Relaxed structures from a DFT study of H2Se adsorbed on amorphous HfO2 with 6.7 OH per nm²

They can include metastable forms and reference structures, such as a clean host or a free molecule. Learned potentials proposed many of the starting structures, and made any amorphous part.

A slab (H16Hf28O63Se), relaxed in r2SCAN+rVV10 with the first 49 atoms held:
108
Lattice="11.0452 0 0 -0.3012 10.8186 0 0 0 30" pbc="T T F"
H 3.936 6.808 5
O 4.146 7.473 5.655
H 0.503 1.544 6.021
H 2.618 3.776 6.006
O 1.034 0.885 6.479
O 1.971 3.436 6.627
H 6.892 8.544 6.691
O 1.544 9.102 6.869
O 9.528 8.735 7.066
Hf 3.057 7.979 7.209
H 4.377 10.627 7.22
O 2.018 6.307 7.3
O 4.565 9.685 7.311
O 6.901 8.257 7.61
Hf -0.088 9.996 7.559
O 10.165 4.413 7.75
Hf 2.333 1.742 7.914
O 4.261 1.958 7.916
Hf 1.026 4.792 7.981
H 6.879 6.044 7.958
O 9.872 0.572 8.287
O 6.962 5.309 8.578
O 7.571 2.533 8.751
Hf 8.725 8.243 8.782
O 1.72 0.124 8.932
Hf 5.617 9.168 9.042
O 1.548 3.061 9.13
Hf 8.717 4.309 9.109
O 3.958 7.954 9.117
Hf 5.618 2.347 9.356
O 9.403 6.454 9.389
O 10.53 9.066 9.431
O 5.564 0.263 9.567
Hf 8.797 1.012 9.78
O 7.66 9.826 9.836
O 0.983 5.385 9.872
O 5.046 4.194 9.951
O 6.887 7.56 9.973
O 9.74 2.813 10.215
Hf 6.206 5.764 10.69
O 1.466 8.172 10.661
Hf 0.733 10.249 10.7
Hf -0.152 6.857 10.828
Hf 0.517 3.438 10.92
O 7.726 4.499 10.956
O 4.279 2.079 11.061
O 6.846 1.814 11.203
Hf 3.387 7.977 11.179
O 5.192 9.052 11.168
O 9.978 0.158 11.241
O 0.989 1.483 11.342
O 4.175 6.113 11.329
O 2.796 10.17 11.546
Hf 5.169 0.3 11.638
O 10.294 5.037 11.595
Hf 4.026 4.002 11.768
O 9.404 8.093 11.794
Hf 7.38 8.709 11.758
O 2.086 3.879 12.163
O 6.742 6.886 12.474
O 6.687 10.462 12.526
Hf 7.479 3.122 12.597
O 5.776 4.252 12.604
O 0.45 9.9 12.726
O 0.392 6.868 12.919
Hf 10.787 1.06 12.977
O 8.853 1.71 13.197
O -0.077 3.152 13.236
O 3.018 8.109 13.245
O 4.406 0.169 13.517
Hf 10.229 5.152 13.58
Hf 10.154 8.591 13.75
O 8.293 4.661 13.844
Hf 2.243 10.08 13.753
H 5.807 4.859 13.925
O 7.947 8.765 13.852
O 3.205 5.205 14.016
O 1.563 1.228 14.076
O 6.554 1.88 14.093
Hf 7.932 0.158 14.192
Hf 1.862 3.322 14.159
O 3.9 2.864 14.293
Hf 7.414 6.702 14.384
Hf 1.93 6.802 14.377
O 9.644 10.517 14.379
O 9.454 6.829 14.618
O 0.745 5.045 14.822
O 5.891 5.296 14.848
O 0.989 8.615 14.861
Hf 4.92 1.312 15.078
H 8.511 3.275 15.612
O 6.159 10.642 15.66
O 3.1 10.67 15.701
Hf 4.188 4.667 15.795
O 6.602 7.655 15.944
H 6.056 9.703 15.909
O 2.346 3.585 16.248
O 2.956 6.447 16.173
H 10.166 2.216 16.402
H 2.498 10.708 16.448
H 6.019 7.144 16.527
Se 8.706 2.156 16.555
O 5.057 2.794 16.605
H 1.684 4.176 16.624
H 3.159 6.905 16.992
H 5.352 2.784 17.516
O 4.914 5.52 17.486
H 5.673 5.192 17.97

A slab (H16Hf28O63Se), relaxed in r2SCAN+rVV10 with the first 49 atoms held:
108
Lattice="11.0452 0 0 -0.3012 10.8186 0 0 0 30" pbc="T T F"
H 3.936 6.808 5
O 4.146 7.473 5.655
H 0.503 1.544 6.021
H 2.618 3.776 6.006
O 1.034 0.885 6.479
O 1.971 3.436 6.627
H 6.892 8.544 6.691
O 1.544 9.102 6.869
O 9.528 8.735 7.066
Hf 3.057 7.979 7.209
H 4.377 10.627 7.22
O 2.018 6.307 7.3
O 4.565 9.685 7.311
O 6.901 8.257 7.61
Hf -0.088 9.996 7.559
O 10.165 4.413 7.75
Hf 2.333 1.742 7.914
O 4.261 1.958 7.916
Hf 1.026 4.792 7.981
H 6.879 6.044 7.958
O 9.872 0.572 8.287
O 6.962 5.309 8.578
O 7.571 2.533 8.751
Hf 8.725 8.243 8.782
O 1.72 0.124 8.932
Hf 5.617 9.168 9.042
O 1.548 3.061 9.13
Hf 8.717 4.309 9.109
O 3.958 7.954 9.117
Hf 5.618 2.347 9.356
O 9.403 6.454 9.389
O 10.53 9.066 9.431
O 5.564 0.263 9.567
Hf 8.797 1.012 9.78
O 7.66 9.826 9.836
O 0.983 5.385 9.872
O 5.046 4.194 9.951
O 6.887 7.56 9.973
O 9.74 2.813 10.215
Hf 6.206 5.764 10.69
O 1.466 8.172 10.661
Hf 0.733 10.249 10.7
Hf -0.152 6.857 10.828
Hf 0.517 3.438 10.92
O 7.726 4.499 10.956
O 4.279 2.079 11.061
O 6.846 1.814 11.203
Hf 3.387 7.977 11.179
O 5.192 9.052 11.168
O 9.961 0.167 11.26
O 0.986 1.482 11.34
O 4.176 6.115 11.334
O 2.796 10.183 11.549
Hf 5.149 0.296 11.633
O 10.293 5.041 11.598
Hf 7.385 8.697 11.743
Hf 4.034 3.991 11.79
O 9.409 8.096 11.793
O 2.085 3.909 12.155
O 6.744 6.888 12.468
O 6.692 10.462 12.483
Hf 7.491 3.13 12.588
O 5.796 4.266 12.599
O 0.453 9.909 12.729
O 0.392 6.874 12.92
Hf 10.791 1.065 12.99
O -0.068 3.156 13.217
O 3.015 8.118 13.242
O 8.862 1.73 13.259
O 4.45 0.129 13.534
Hf 10.237 5.154 13.585
O 8.294 4.68 13.833
Hf 10.161 8.602 13.753
O 7.941 8.77 13.837
Hf 2.252 10.091 13.764
H 5.816 4.876 13.909
O 3.218 5.231 14.024
Hf 7.91 0.137 14.135
O 1.568 1.23 14.069
O 6.567 1.885 14.079
Hf 1.865 3.328 14.143
O 3.897 2.856 14.159
Hf 7.427 6.713 14.383
Hf 1.929 6.811 14.375
O 9.626 10.524 14.392
O 9.466 6.84 14.62
O 0.76 5.042 14.817
O 5.898 5.318 14.831
O 0.995 8.633 14.86
Hf 4.911 1.378 15.052
H 8.214 3.586 15.694
O 3.111 10.734 15.707
O 6.254 10.763 15.722
Hf 4.203 4.734 15.803
O 6.666 7.638 15.974
H 6.143 9.85 16.043
O 2.43 3.543 16.211
O 2.94 6.484 16.179
H 2.806 0 16.448
O 5.113 2.886 16.543
H 6.089 7.132 16.569
H 1.746 4.035 16.68
H 8.219 1.8 16.837
H 5.955 2.999 17.009
H 3.128 6.952 16.997
Se 8.537 3.212 17.088
O 4.939 5.624 17.461
H 5.601 5.204 18.015

A slab (H16Hf28O63Se), relaxed in r2SCAN+rVV10 with the first 49 atoms held:
108
Lattice="11.0452 0 0 -0.3012 10.8186 0 0 0 30" pbc="T T F"
H 3.936 6.808 5
O 4.146 7.473 5.655
H 0.503 1.544 6.021
H 2.618 3.776 6.006
O 1.034 0.885 6.479
O 1.971 3.436 6.627
H 6.892 8.544 6.691
O 1.544 9.102 6.869
O 9.528 8.735 7.066
Hf 3.057 7.979 7.209
H 4.377 10.627 7.22
O 2.018 6.307 7.3
O 4.565 9.685 7.311
O 6.901 8.257 7.61
Hf -0.088 9.996 7.559
O 10.165 4.413 7.75
Hf 2.333 1.742 7.914
O 4.261 1.958 7.916
Hf 1.026 4.792 7.981
H 6.879 6.044 7.958
O 9.872 0.572 8.287
O 6.962 5.309 8.578
O 7.571 2.533 8.751
Hf 8.725 8.243 8.782
O 1.72 0.124 8.932
Hf 5.617 9.168 9.042
O 1.548 3.061 9.13
Hf 8.717 4.309 9.109
O 3.958 7.954 9.117
Hf 5.618 2.347 9.356
O 9.403 6.454 9.389
O 10.53 9.066 9.431
O 5.564 0.263 9.567
Hf 8.797 1.012 9.78
O 7.66 9.826 9.836
O 0.983 5.385 9.872
O 5.046 4.194 9.951
O 6.887 7.56 9.973
O 9.74 2.813 10.215
Hf 6.206 5.764 10.69
O 1.466 8.172 10.661
Hf 0.733 10.249 10.7
Hf -0.152 6.857 10.828
Hf 0.517 3.438 10.92
O 7.726 4.499 10.956
O 4.279 2.079 11.061
O 6.846 1.814 11.203
Hf 3.387 7.977 11.179
O 5.192 9.052 11.168
O 9.978 0.157 11.241
O 0.989 1.483 11.341
O 4.175 6.113 11.329
O 2.797 10.17 11.546
Hf 5.169 0.3 11.639
O 10.294 5.037 11.596
Hf 4.026 4.002 11.768
O 9.404 8.092 11.794
Hf 7.38 8.709 11.758
O 2.086 3.878 12.163
O 6.742 6.886 12.474
O 6.687 10.462 12.525
Hf 7.479 3.121 12.597
O 5.776 4.252 12.604
O 0.451 9.9 12.726
O 0.393 6.868 12.918
Hf 10.788 1.06 12.978
O 8.854 1.71 13.196
O -0.077 3.152 13.237
O 3.019 8.108 13.244
O 4.407 0.17 13.518
Hf 10.23 5.151 13.581
Hf 10.156 8.591 13.75
O 8.293 4.661 13.844
Hf 2.243 10.08 13.753
H 5.807 4.862 13.924
O 7.947 8.765 13.852
O 3.205 5.203 14.015
O 1.564 1.228 14.076
O 6.555 1.88 14.094
Hf 7.933 0.158 14.191
Hf 1.863 3.322 14.16
O 3.901 2.863 14.296
Hf 7.415 6.703 14.384
Hf 1.931 6.802 14.377
O 9.644 10.517 14.379
O 9.455 6.829 14.618
O 0.746 5.045 14.822
O 5.891 5.298 14.847
O 0.99 8.614 14.861
Hf 4.921 1.312 15.079
H 8.503 3.283 15.61
O 6.161 10.642 15.661
O 3.102 10.669 15.702
Hf 4.19 4.665 15.796
O 6.605 7.655 15.946
H 6.06 9.703 15.911
O 2.347 3.585 16.249
O 2.96 6.447 16.172
H 10.155 2.247 16.433
H 2.501 10.706 16.45
H 6.024 7.143 16.528
Se 8.694 2.162 16.552
O 5.059 2.793 16.606
H 1.685 4.175 16.627
H 3.163 6.905 16.991
H 5.358 2.785 17.517
O 4.916 5.517 17.487
H 5.672 5.185 17.974
